Relaxed structures: P63/mmc Cd(0001) on P42/mnm ZnSb2O6(101)

12 cells of Cd(0001) on 2 of ZnSb2O6(101), with [1-210] along [010]; the film is strained by +4.4% and +0.8% in the plane and −5.7% along its normal. The learned potential PET-MAD placed the film on the substrate, for up to three pairs of terminations. DFT then relaxed up to 6 Å on each side of the interface, with the rest of the substrate held and the rest of the film rigid, and the same atoms of each slab alone.

The interface (Cd60O120Sb40Zn20), relaxed in r2SCAN+rVV10:
240
Lattice="9.3351 0 0 0 10.4047 0 0 0 48" pbc="T T F"
O 4.125 0.26 7.239
O 8.793 0.26 7.239
O 1.108 3.724 7.398
O 5.776 3.724 7.398
Zn 0.16 2.076 7.642
Zn 4.827 2.076 7.642
O 3.808 7.934 8.589
O 8.476 7.934 8.589
O 3.279 2.698 8.808
O 7.947 2.698 8.808
Sb 2.13 4.41 8.85
Sb 6.797 4.41 8.85
Sb 4.586 9.723 8.813
Sb 9.254 9.723 8.813
O 1.391 6.194 8.855
O 6.059 6.194 8.855
O 1.143 0.91 8.987
O 5.811 0.91 8.987
O 3.724 5.131 9.833
O 8.392 5.131 9.833
Sb 4.66 6.895 10.061
Sb 9.328 6.895 10.061
O 0.959 8.677 10.179
O 5.626 8.677 10.179
O 3.366 10.377 10.17
O 8.034 10.377 10.17
Sb 2.384 1.681 10.27
Sb 7.052 1.681 10.27
O 1.4 3.418 10.374
O 6.067 3.418 10.374
O 3.275 7.452 11.432
O 7.943 7.452 11.432
O 3.745 2.321 11.522
O 8.413 2.321 11.522
Zn 4.654 4.18 11.601
Zn 9.322 4.18 11.601
O 0.921 5.992 11.623
O 5.588 5.992 11.623
Zn 2.319 9.288 11.577
Zn 6.987 9.288 11.577
O 1.42 0.755 11.727
O 6.088 0.755 11.727
O 3.21 4.779 12.858
O 7.878 4.779 12.858
O 3.774 9.972 12.881
O 8.441 9.972 12.881
Sb 0 1.361 12.965
Sb 4.668 1.361 12.965
Sb 2.334 6.563 12.965
Sb 7.001 6.563 12.965
O 0.93 3.102 13.131
O 5.598 3.102 13.131
O 1.404 8.304 13.131
O 6.071 8.304 13.131
O 3.264 2.036 14.196
O 7.931 2.036 14.196
O 3.737 7.238 14.196
O 8.405 7.238 14.196
Sb 2.334 3.777 14.363
Sb 7.001 3.777 14.363
Sb 0 8.979 14.363
Sb 4.668 8.979 14.363
O 0.885 0.365 14.454
O 5.552 0.365 14.454
O 1.449 5.567 14.454
O 6.117 5.567 14.454
O 3.737 4.361 15.64
O 8.405 4.361 15.64
O 3.264 9.564 15.64
O 7.931 9.564 15.64
Zn 2.334 1.015 15.75
Zn 7.001 1.015 15.75
Zn 0 6.217 15.75
Zn 4.668 6.217 15.75
O 1.404 2.87 15.859
O 6.071 2.87 15.859
O 0.93 8.073 15.859
O 5.598 8.073 15.859
O 3.783 1.665 17.045
O 8.45 1.665 17.045
O 3.218 6.867 17.045
O 7.886 6.867 17.045
Sb 0 3.455 17.136
Sb 4.668 3.455 17.136
Sb 2.334 8.657 17.136
Sb 7.001 8.657 17.136
O 0.93 5.196 17.303
O 5.598 5.196 17.303
O 1.404 10.398 17.303
O 6.071 10.398 17.303
O 3.264 4.13 18.368
O 7.931 4.13 18.368
O 3.737 9.332 18.368
O 8.405 9.332 18.368
Sb 0 0.668 18.535
Sb 4.668 0.668 18.535
Sb 2.334 5.871 18.535
Sb 7.001 5.871 18.535
O 0.885 2.458 18.626
O 5.552 2.458 18.626
O 1.449 7.661 18.626
O 6.117 7.661 18.626
O 3.264 1.253 19.812
O 7.931 1.253 19.812
O 3.737 6.455 19.812
O 8.405 6.455 19.812
Zn 2.334 3.109 19.921
Zn 7.001 3.109 19.921
Zn 0 8.311 19.921
Zn 4.668 8.311 19.921
O 1.404 4.964 20.03
O 6.071 4.964 20.03
O 0.93 10.166 20.03
O 5.598 10.166 20.03
O 3.783 3.759 21.216
O 8.45 3.759 21.216
O 3.218 8.961 21.216
O 7.886 8.961 21.216
Sb 2.334 0.346 21.308
Sb 7.001 0.346 21.308
Sb 0 5.549 21.308
Sb 4.668 5.549 21.308
O 1.404 2.087 21.474
O 6.071 2.087 21.474
O 0.93 7.29 21.474
O 5.598 7.29 21.474
O 3.737 1.021 22.539
O 8.405 1.021 22.539
O 3.264 6.224 22.539
O 7.931 6.224 22.539
Sb 0.009 2.766 22.717
Sb 4.671 2.77 22.702
Sb 2.321 7.966 22.695
Sb 6.999 7.96 22.689
O 0.89 4.555 22.797
O 5.563 4.554 22.787
O 6.116 9.748 22.785
O 1.436 9.753 22.793
O 7.959 3.348 24.023
O 3.286 3.366 24.004
O 8.365 8.537 24.009
O 3.707 8.565 23.989
Zn 4.675 0.015 24.061
Zn 9.252 0 24.078
Zn 2.359 5.217 24.11
Zn 7.046 5.196 24.098
O 0.949 1.822 24.198
O 5.612 1.852 24.168
O 1.376 7.043 24.167
O 6.06 7.028 24.156
O 3.263 0.677 25.431
Sb 4.706 7.67 25.432
O 7.87 0.679 25.479
Sb 2.325 2.464 25.486
Sb 6.955 2.467 25.5
O 8.423 5.816 25.549
O 3.729 5.923 25.526
Sb 9.319 7.595 25.471
O 5.662 9.393 25.547
O 1.323 4.152 25.575
O 5.996 4.21 25.576
O 0.907 9.377 25.576
O 3.539 3.191 26.827
O 8.084 8.312 26.814
O 3.45 8.508 26.752
Sb 2.222 10.078 26.766
O 5.942 1.596 26.941
O 8.19 3.148 26.866
Sb 4.738 4.871 26.94
O 1.037 6.748 26.883
O 5.634 6.808 26.912
Sb 6.904 10.081 26.922
O 1.429 1.47 27.023
Sb 0.097 4.784 26.99
Zn 2.398 7.406 28.011
Zn 7.106 7.172 28.1
O 1.777 9.38 28.518
Cd 4.564 2.104 28.718
Cd 7.917 2.204 29.028
O 7.654 5.768 29.331
Cd 1.535 2.25 29.425
O 3.075 6.497 29.484
O 6.368 8.337 29.545
Cd 0.032 10.162 30.039
Cd 6.166 4.278 30.138
Cd 6.259 0.075 30.222
Cd 3.265 0.004 30.301
Cd 3.164 4.422 30.332
Cd 0.018 4.568 30.324
Cd 4.671 7.547 30.605
Cd 1.487 7.484 30.767
Cd 8.023 7.521 30.768
Cd 7.848 0.514 32.721
Cd 1.554 0.591 32.657
Cd 6.317 3.037 32.847
Cd 4.751 5.6 32.819
Cd 4.788 0.535 32.881
Cd 9.331 3.04 32.891
Cd 3.214 2.995 32.967
Cd 1.646 5.562 32.998
Cd 7.827 5.619 33.045
Cd 3.169 8.361 33.011
Cd 6.273 8.296 33.098
Cd 0.087 8.401 33.16
Cd 1.62 2.198 35.587
Cd 4.732 2.198 35.587
Cd 7.843 2.198 35.587
Cd 0.064 4.8 35.587
Cd 3.176 4.8 35.587
Cd 6.287 4.8 35.587
Cd 1.62 7.401 35.587
Cd 4.732 7.401 35.587
Cd 7.843 7.401 35.587
Cd 0.064 10.002 35.587
Cd 3.176 10.002 35.587
Cd 6.287 10.002 35.587
Cd 1.621 0.49 38.169
Cd 4.733 0.49 38.169
Cd 7.845 0.49 38.169
Cd 0.065 3.091 38.169
Cd 3.177 3.091 38.169
Cd 6.289 3.091 38.169
Cd 1.621 5.692 38.169
Cd 4.733 5.692 38.169
Cd 7.845 5.692 38.169
Cd 0.065 8.293 38.169
Cd 3.177 8.293 38.169
Cd 6.289 8.293 38.169
Cd 1.615 2.172 40.861
Cd 4.727 2.172 40.861
Cd 7.839 2.172 40.861
Cd 0.059 4.774 40.861
Cd 3.171 4.774 40.861
Cd 6.283 4.774 40.861
Cd 1.615 7.375 40.861
Cd 4.727 7.375 40.861
Cd 7.839 7.375 40.861
Cd 0.059 9.976 40.861
Cd 3.171 9.976 40.861
Cd 6.283 9.976 40.861

The strained slab of P63/mmc Cd(0001) alone (Cd60), relaxed in r2SCAN+rVV10:
60
Lattice="9.3351 0 0 0 10.4047 0 0 0 24" pbc="T T F"
Cd 1.6 2.132 6.685
Cd 4.711 2.132 6.68
Cd 7.824 2.131 6.677
Cd 0.045 4.733 6.685
Cd 3.157 4.734 6.685
Cd 6.268 4.732 6.692
Cd 1.6 7.334 6.683
Cd 4.713 7.335 6.682
Cd 7.824 7.334 6.683
Cd 0.044 9.935 6.688
Cd 3.155 9.935 6.686
Cd 6.267 9.936 6.692
Cd 1.598 0.452 9.392
Cd 4.709 0.454 9.39
Cd 7.822 0.452 9.392
Cd 0.041 3.053 9.392
Cd 3.152 3.053 9.392
Cd 6.265 3.052 9.392
Cd 1.6 5.655 9.39
Cd 4.71 5.654 9.393
Cd 7.823 5.654 9.389
Cd 0.042 8.254 9.393
Cd 3.154 8.256 9.392
Cd 6.265 8.255 9.394
Cd 1.599 2.172 12.017
Cd 4.711 2.172 12.017
Cd 7.822 2.172 12.017
Cd 0.043 4.773 12.017
Cd 3.155 4.773 12.017
Cd 6.267 4.773 12.017
Cd 1.599 7.374 12.017
Cd 4.711 7.374 12.017
Cd 7.822 7.374 12.017
Cd 0.043 9.975 12.017
Cd 3.155 9.975 12.017
Cd 6.267 9.975 12.017
Cd 1.6 0.463 14.599
Cd 4.712 0.463 14.599
Cd 7.824 0.463 14.599
Cd 0.044 3.064 14.599
Cd 3.156 3.064 14.599
Cd 6.268 3.064 14.599
Cd 1.6 5.665 14.599
Cd 4.712 5.665 14.599
Cd 7.824 5.665 14.599
Cd 0.044 8.267 14.599
Cd 3.156 8.267 14.599
Cd 6.268 8.267 14.599
Cd 1.594 2.146 17.291
Cd 4.706 2.146 17.291
Cd 7.818 2.146 17.291
Cd 0.038 4.747 17.291
Cd 3.15 4.747 17.291
Cd 6.262 4.747 17.291
Cd 1.594 7.348 17.291
Cd 4.706 7.348 17.291
Cd 7.818 7.348 17.291
Cd 0.038 9.949 17.291
Cd 3.15 9.949 17.291
Cd 6.262 9.949 17.291
